Relaxed point defects in SnP2Cd3Se2 (P-4m2)

Each is one defect in a periodic cell, named by the atoms that it adds and removes. Nearby atoms may have rearranged, and its site needn't be the most stable one. Unless it was free, the lattice is the bulk crystal's, which may come from another functional.

Cd in place of one P atom (Cd25P15Se16Sn8, charge -1), relaxed in r2SCAN:
64
Lattice="8.398 8.398 0 -8.398 8.398 0 0 0 12.2919" pbc="T T T"
Sn 0.044 4.276 0.002
Sn 0.047 16.717 0.001
P -4.195 6.298 1.442
P 4.203 6.299 1.444
P 0.004 6.422 1.38
P -4.361 10.497 1.437
P 0.005 14.572 1.381
P 0.011 10.499 1.468
P 4.407 10.499 1.479
Cd -0.065 2.097 1.661
Cd 2.078 6.372 2.845
Cd -2.166 10.505 2.822
Cd 2.211 10.502 2.815
Cd 2.082 14.624 2.845
Cd -2.062 6.347 2.853
Cd -2.061 14.664 2.853
Cd -6.151 10.5 3.288
Cd -2.103 2.109 3.362
Se -2.132 8.44 4.497
Se 2.086 8.441 4.507
Se -2.129 12.568 4.497
Se 2.088 12.558 4.51
Se 2.06 4.338 4.596
Se -6.342 8.262 4.594
Se -2.154 4.381 4.659
Se 6.243 8.231 4.655
Cd 4.212 4.221 6.13
Cd -4.191 8.377 6.128
Cd -0.02 8.435 6.086
Cd -0.019 12.564 6.088
Cd -0.034 4.233 6.22
Cd 4.124 8.382 6.175
Cd 8.362 8.366 6.218
Cd 4.127 12.611 6.179
Se -4.201 6.313 7.735
Se 4.198 6.287 7.736
Se -4.247 10.498 7.695
Se -0.008 10.499 7.739
Se 4.229 10.496 7.741
Se -0.004 2.1 7.76
Se -0.002 6.379 7.754
Se -0.004 14.62 7.755
Cd 2.125 6.375 9.344
Cd -2.148 10.497 9.306
Cd 2.129 10.499 9.33
Cd 2.125 14.621 9.344
Cd -2.083 2.096 9.428
Cd -2.112 6.349 9.357
Cd -6.291 10.498 9.408
Cd -2.113 14.644 9.36
P 2.124 4.276 10.736
P -6.272 8.323 10.736
P -2.084 4.26 10.774
P 6.314 8.334 10.779
P -2.115 8.444 10.819
P 2.13 8.445 10.835
P -2.117 12.551 10.821
P 2.13 12.553 10.836
Sn 4.155 4.218 12.247
Sn -4.241 8.379 12.245
Sn -4.139 4.195 12.271
Sn 4.257 8.402 12.274
Sn 0.004 8.472 12.257
Sn 0.003 12.524 12.256

Cd in place of one Sn atom (Cd25P16Se16Sn7, charge -2), relaxed in r2SCAN:
64
Lattice="8.398 8.398 0 -8.398 8.398 0 0 0 12.2919" pbc="T T T"
Sn 0 4.196 0.041
Sn 4.198 4.201 0
Sn -0.001 12.604 0.041
P -0.002 2.157 1.447
P -0.001 14.643 1.446
P -4.207 6.302 1.465
P -0.005 6.325 1.461
P 4.198 6.304 1.459
P -4.209 10.497 1.464
P -0.007 10.475 1.46
P 4.196 10.497 1.459
Cd -2.055 2.144 2.882
Cd 2.051 2.144 2.888
Cd -2.104 6.3 2.908
Cd 2.105 6.298 2.905
Cd -2.106 10.503 2.906
Cd 2.103 10.5 2.904
Cd -2.052 14.662 2.882
Cd 2.053 14.655 2.886
Se -6.308 8.399 4.511
Se -2.102 8.402 4.544
Se 2.102 8.399 4.542
Se 6.312 8.402 4.509
Se -2.1 4.219 4.561
Se 2.102 4.219 4.564
Se -2.101 12.584 4.56
Se 2.102 12.579 4.562
Cd -4.19 4.202 6.145
Cd -8.39 8.399 6.144
Cd -4.217 8.399 6.125
Cd 0.008 8.399 6.141
Cd 4.236 8.399 6.121
Cd -4.189 12.596 6.145
Cd 0.006 4.181 6.162
Cd 0.006 12.617 6.159
Se -4.196 6.3 7.734
Se 4.184 6.3 7.729
Se -4.194 10.498 7.734
Se 4.184 10.498 7.729
Se -0.005 2.095 7.776
Se -0.006 6.303 7.753
Se -0.005 10.497 7.751
Se -0.005 14.703 7.775
Cd -6.264 6.338 9.407
Cd -2.106 6.302 9.378
Cd 2.108 6.302 9.377
Cd 6.266 6.336 9.402
Cd -6.263 10.461 9.407
Cd -2.104 10.495 9.378
Cd 2.108 10.497 9.376
Cd 6.266 10.462 9.403
P -2.096 4.206 10.829
P 2.096 4.207 10.828
P -6.255 8.399 10.838
P -2.086 8.399 10.837
P 2.081 8.4 10.833
P 6.253 8.399 10.83
P -2.097 12.592 10.828
P 2.095 12.592 10.828
Sn 4.217 8.4 12.245
Cd -0.001 0.002 12.287
Sn -4.2 4.202 12.291
Sn -4.218 8.399 12.253
Sn -0.001 8.4 12.285

Sn in place of one Se atom (Cd24P16Se15Sn9, charge -2), relaxed in r2SCAN:
64
Lattice="8.398 8.398 0 -8.398 8.398 0 0 0 12.2919" pbc="T T T"
Sn -4.154 4.217 0.007
Sn 4.242 8.383 0.01
Sn 4.206 4.211 0.057
Sn -4.19 8.385 0.057
P -0.007 6.296 1.443
P 4.218 10.5 1.437
P -0.006 14.701 1.441
P 0.003 2.099 1.451
P -4.211 6.3 1.489
P 4.188 6.298 1.488
P -4.216 10.497 1.494
P -0.003 10.498 1.454
Cd -2.095 2.102 2.919
Cd -2.104 6.338 2.895
Cd 2.096 6.299 2.903
Cd -2.102 10.497 2.919
Cd 2.127 10.501 2.881
Cd -2.104 14.659 2.893
Cd 2.096 14.696 2.904
Cd 2.084 2.101 2.954
Se -2.131 4.244 4.477
Se 2.08 4.238 4.52
Se -6.322 8.36 4.519
Se 2.089 8.412 4.52
Se 6.263 8.355 4.474
Se 2.093 12.585 4.523
Se -2.12 8.411 4.555
Se -2.114 12.584 4.553
Cd -4.179 4.193 6.125
Cd 4.162 4.184 6.148
Cd -4.244 8.416 6.15
Cd 4.214 8.405 6.122
Cd 0.003 8.464 6.124
Cd 0.007 12.53 6.127
Cd -0.042 4.255 6.171
Cd -0.048 16.743 6.168
Sn 0.064 2.101 7.711
Se -4.189 6.295 7.744
Se 4.21 6.304 7.743
Se 4.131 10.498 7.73
Se 0.011 6.43 7.761
Se -4.16 10.499 7.767
Se -0.004 10.497 7.786
Se 0.011 14.567 7.76
Cd -2.086 2.097 9.302
Cd 2.096 2.102 9.415
Cd -6.291 6.314 9.367
Cd -2.072 6.29 9.37
Cd 2.108 6.286 9.367
Cd -2.097 10.496 9.391
Cd 2.099 10.5 9.394
Cd -2.071 14.704 9.37
P -2.088 4.166 10.798
P -2.108 8.393 10.848
P 2.126 8.394 10.836
P 6.308 8.429 10.8
P -2.111 12.601 10.848
P 2.126 12.605 10.838
P 2.161 4.202 10.859
P -6.234 8.398 10.859
Sn 0.019 4.19 12.258
Sn -8.378 8.408 12.256
Sn 0.014 8.395 12.275
Sn 0.011 12.601 12.275

Sn in place of one Cd atom (Cd23P16Se16Sn9, charge +2), loosely relaxed in r2SCAN:
64
Lattice="8.398 8.398 0 -8.398 8.398 0 0 0 12.2919" pbc="T T T"
P -0.017 2.102 1.486
P -4.19 6.277 1.465
P -0.022 6.324 1.466
P 4.206 6.32 1.468
P -4.195 10.5 1.478
P -0.015 10.497 1.47
P 4.202 10.497 1.477
P -0.021 14.673 1.468
Sn 2.097 2.099 2.885
Cd -2.102 6.297 2.93
Cd 6.296 6.301 2.931
Cd 2.094 6.36 2.859
Cd 2.095 10.498 2.937
Cd 2.098 14.637 2.862
Cd -2.063 10.5 2.979
Cd 6.258 10.498 2.984
Se 2.091 4.129 4.453
Se -2.108 4.211 4.549
Se -2.096 8.388 4.541
Se 2.099 8.378 4.546
Se 6.29 8.387 4.55
Se -6.302 8.468 4.457
Se -2.097 12.609 4.543
Se 2.097 12.618 4.547
Cd -0.051 4.181 6.167
Cd -4.128 8.418 6.171
Cd 0.014 8.403 6.151
Cd 4.196 8.404 6.159
Cd 8.35 8.418 6.166
Cd -4.137 12.583 6.165
Cd 0.012 12.592 6.155
Cd 4.196 12.593 6.157
Se -4.21 6.312 7.736
Se 0.007 6.288 7.735
Se 4.187 6.287 7.738
Se 0.007 14.709 7.736
Se 0.016 2.1 7.756
Se -4.222 10.502 7.751
Se -0.005 10.497 7.751
Se 4.203 10.499 7.756
Cd -2.092 2.098 9.359
Cd -2.096 6.298 9.354
Cd 2.103 6.311 9.358
Cd 6.301 6.302 9.355
Cd -6.295 10.498 9.377
Cd -2.099 10.498 9.35
Cd 2.104 10.498 9.358
Cd 2.104 14.683 9.357
P -2.088 4.192 10.829
P 2.101 4.202 10.825
P -6.296 8.395 10.823
P -2.106 8.408 10.826
P 2.105 8.402 10.821
P 6.312 8.405 10.835
P -2.103 12.589 10.825
P 2.105 12.594 10.824
Sn 0.01 4.265 12.274
Sn 4.194 4.265 12.27
Sn -4.207 8.335 12.272
Sn 0.005 8.415 12.281
Sn 4.2 8.414 12.287
Sn 0.005 12.581 12.284
Sn 4.203 12.579 12.287
Sn 0.015 16.733 12.277

Sn in place of one Cd atom (Cd23P16Se16Sn9, charge +1, atomic moments summing to 0.6 μB), relaxed in r2SCAN:
64
Lattice="8.398 8.398 0 -8.398 8.398 0 0 0 12.2919" pbc="T T T"
Sn -0.013 4.274 0.005
Sn -0.005 8.424 0.011
Sn -0.005 12.574 0.011
Sn -0.013 16.72 0.006
P 0.031 2.099 1.449
P -4.188 6.277 1.457
P -0.019 6.341 1.459
P 4.209 6.322 1.46
P -4.201 10.499 1.478
P -0.002 10.498 1.47
P 4.216 10.499 1.465
P -0.017 14.655 1.461
Cd -2.087 2.098 2.937
Sn 2.089 2.099 2.938
Cd -2.093 6.301 2.924
Cd 2.092 6.363 2.853
Cd 2.107 10.498 2.924
Cd 2.096 14.634 2.854
Cd -2.092 14.697 2.925
Cd -2.059 10.5 2.961
Se -2.099 4.202 4.538
Se 2.124 4.189 4.503
Se -6.273 8.409 4.505
Se -2.098 8.393 4.545
Se 2.106 8.387 4.543
Se 6.299 8.396 4.54
Se -2.097 12.605 4.546
Se 2.104 12.609 4.543
Cd 0.016 8.405 6.145
Cd 4.203 8.408 6.149
Cd 0.017 12.592 6.149
Cd 4.204 12.589 6.146
Cd -0.038 4.191 6.162
Cd -4.129 8.406 6.186
Cd 8.362 8.406 6.161
Cd -4.132 12.592 6.182
Se 0.015 2.1 7.749
Se -4.215 6.297 7.735
Se -0.004 6.297 7.74
Se 4.182 6.301 7.737
Se 4.199 10.499 7.747
Se -0.003 14.7 7.741
Se -4.228 10.5 7.757
Se -0.011 10.498 7.751
Cd -2.095 2.099 9.359
Cd 2.095 2.1 9.395
Cd -2.111 6.306 9.358
Cd 2.099 6.312 9.363
Cd 6.287 6.292 9.359
Cd -2.109 10.499 9.358
Cd 2.103 10.498 9.359
Cd 2.1 14.684 9.363
P -2.099 4.202 10.809
P 2.086 4.21 10.828
P -6.313 8.387 10.828
P -2.108 8.41 10.828
P 2.09 8.405 10.824
P 6.298 8.395 10.811
P -2.108 12.587 10.829
P 2.09 12.592 10.824
Sn 4.182 4.256 12.269
Sn -4.216 8.344 12.267
Sn 4.198 8.414 12.27
Sn 4.198 12.582 12.268
